Relaxed crystal structures

PdGa5 (I4/mcm), relaxed in r2SCAN:
{"group": "I4/mcm", "cell": {"a": 6.435, "c": 9.913}, "sites": [["Pd", "4a", 0, 0, 0.25], ["Ga", "4c", 0, 0, 0], ["Ga", "16l", 0.3547, 0.8547, 0.1396]]}

Pd3Ga4 (Im-3m), relaxed in r2SCAN:
{"group": "Im-3m", "cell": {"a": 6.075}, "sites": [["Pd", "6b", 0, 0.5, 0.5], ["Ga", "8c", 0.25, 0.25, 0.25]]}

PdGa (Pnma), relaxed in r2SCAN:
{"group": "Pnma", "cell": {"a": 5.795, "b": 3.399, "c": 6.426}, "sites": [["Pd", "4c", 0.0115, 0.25, 0.1927], ["Ga", "4c", 0.183, 0.25, 0.5675]]}

Pd3Ga4 (R-3m), relaxed in r2SCAN:
{"group": "R-3m", "cell": {"a": 4.296, "c": 20.702}, "sites": [["Pd", "3a", 0, 0, 0], ["Pd", "6c", 0, 0, 0.2518], ["Ga", "6c", 0, 0, 0.13], ["Ga", "6c", 0, 0, 0.3815]]}

Pd5Ga7 (R-3m), relaxed in r2SCAN:
{"group": "R-3m", "cell": {"a": 4.28, "c": 36.165}, "sites": [["Pd", "3a", 0, 0, 0], ["Pd", "6c", 0, 0, 0.1448], ["Pd", "6c", 0, 0, 0.2874], ["Ga", "6c", 0, 0, 0.0753], ["Ga", "6c", 0, 0, 0.2175], ["Ga", "6c", 0, 0, 0.3618], ["Ga", "3b", 0, 0, 0.5]]}
